Relaxed structures: R-3c Fe2O3(0001) on R-3 MgTiO3(0001)

1 cell of Fe2O3(0001) on 1 of MgTiO3(0001), with [11-20] along [1-210]; the film is strained by +1.0% and +1.0% in the plane and −0.7% along its normal. The learned potential PET-MAD placed the film on the substrate, for up to three pairs of terminations. DFT then relaxed up to 6 Å on each side of the interface, with the rest of the substrate held and the rest of the film rigid, and the same atoms of each slab alone.

The interface (20 Fe, 8 Mg, 54 O and 8 Ti atoms), relaxed in r2SCAN+rVV10:
90
Lattice="5.0446 0 0 -2.5223 4.3688 0 0 0 53.76" pbc="T T F"
Mg 2.52 4.367 7.39
O 1.862 0.048 7.719
O 4.069 1.589 7.718
O 1.63 2.729 7.721
Ti -0.003 2.912 8.543
Ti 2.519 1.456 9.052
O 0.848 1.59 9.917
O -1.569 2.838 9.916
O 0.72 4.308 9.916
Mg 0 0.001 10.868
Mg 0 2.913 11.41
O 1.538 0.084 12.333
O 4.203 1.29 12.333
O 1.826 2.995 12.333
Ti 2.522 1.456 13.135
Ti 0 0 13.749
O 3.364 0.166 14.551
O 0.984 1.372 14.551
O 3.219 2.83 14.551
Mg 0 2.913 15.447
Mg 2.522 1.456 16.039
O -0.697 1.538 16.935
O 1.538 2.996 16.935
O -0.842 4.203 16.935
Ti 0 0 17.737
Ti 0 2.913 18.351
O 0.697 1.374 19.153
O -1.68 3.078 19.153
O 0.984 4.285 19.153
Mg 2.522 1.456 20.047
Mg 0 0 20.64
O 1.827 0.081 21.531
O 4.061 1.541 21.531
O 1.68 2.746 21.532
Ti 0 2.912 22.325
Ti 2.522 1.455 22.944
O 0.841 1.627 23.731
O -1.533 2.826 23.731
O 0.692 4.282 23.731
Mg 2.522 4.368 24.649
Fe -0.001 2.911 25.317
O -0.777 1.358 26.055
O 1.733 3.016 26.055
O -0.958 4.36 26.056
Fe 2.521 1.455 26.878
Fe 2.52 4.367 27.482
O 3.301 0.117 28.313
O 0.972 1.447 28.314
O 3.288 2.8 28.314
Fe -0.002 2.911 29.126
Fe 2.52 1.455 29.758
O -0.779 1.604 30.576
O 1.517 2.892 30.578
O -0.744 4.236 30.576
Fe 2.521 4.367 31.378
Fe -0.002 2.911 32.032
O 3.524 0.017 32.834
O 0.774 1.305 32.834
O 3.263 3.041 32.833
Fe 2.52 1.454 33.663
Fe 2.52 4.367 34.283
O 1.743 0.148 35.112
O 4.04 1.435 35.114
O 1.778 2.78 35.112
Fe -0.002 2.911 35.914
Fe 2.52 1.455 36.568
O 0.741 1.585 37.37
O -1.521 2.929 37.37
O 0.774 4.218 37.37
Fe 2.52 4.367 38.199
Fe -0.002 2.911 38.819
O -0.744 1.324 39.649
O 1.743 3.061 39.649
O -1.005 4.348 39.65
Fe 2.521 1.455 40.45
Fe 2.52 4.367 41.104
O 3.263 0.129 41.906
O 1.002 1.473 41.907
O 3.296 2.762 41.906
Fe -0.003 2.911 42.732
Fe 2.52 1.455 43.285
O -0.777 1.558 44.142
O 1.558 2.915 44.142
O -0.784 4.262 44.144
Fe 2.521 4.367 45.132
Fe -0.002 2.911 45.495
O 0.744 1.394 46.357
O -1.688 3.023 46.358
O 0.942 4.314 46.358
Fe 2.521 1.452 46.464

The strained slab of R-3c Fe2O3(0001) alone (20 Fe and 30 O atoms), relaxed in r2SCAN+rVV10:
50
Lattice="5.0446 0 0 -2.5223 4.3688 0 0 0 33.6" pbc="T T F"
Fe -0.003 2.911 6.385
O 1.581 0.047 6.598
O 4.208 1.346 6.598
O 1.769 2.972 6.598
Fe 2.519 1.455 7.466
Fe 2.519 4.368 7.889
O 3.309 0.092 8.846
O 0.944 1.453 8.847
O 3.304 2.82 8.847
Fe -0.003 2.912 9.705
Fe 2.519 1.456 10.304
O -0.78 1.605 11.134
O 1.517 2.892 11.135
O -0.745 4.237 11.134
Fe 2.52 4.368 11.935
Fe -0.003 2.912 12.589
O 3.523 0.018 13.391
O 0.773 1.306 13.391
O 3.263 3.042 13.391
Fe 2.52 1.455 14.22
Fe 2.519 4.368 14.841
O 1.743 0.149 15.67
O 4.039 1.436 15.671
O 1.777 2.781 15.67
Fe -0.002 2.912 16.471
Fe 2.52 1.456 17.125
O 0.74 1.586 17.927
O -1.521 2.93 17.928
O 0.773 4.219 17.927
Fe 2.52 4.368 18.756
Fe -0.003 2.912 19.377
O -0.745 1.325 20.206
O 1.743 3.061 20.206
O -1.006 4.349 20.207
Fe 2.52 1.456 21.008
Fe 2.52 4.368 21.662
O 3.263 0.13 22.463
O 1.001 1.474 22.464
O 3.295 2.763 22.464
Fe -0.004 2.911 23.289
Fe 2.519 1.456 23.843
O -0.778 1.559 24.699
O 1.557 2.916 24.699
O -0.785 4.262 24.701
Fe 2.52 4.368 25.69
Fe -0.002 2.912 26.053
O 0.744 1.395 26.915
O -1.689 3.024 26.916
O 0.941 4.315 26.916
Fe 2.52 1.453 27.022
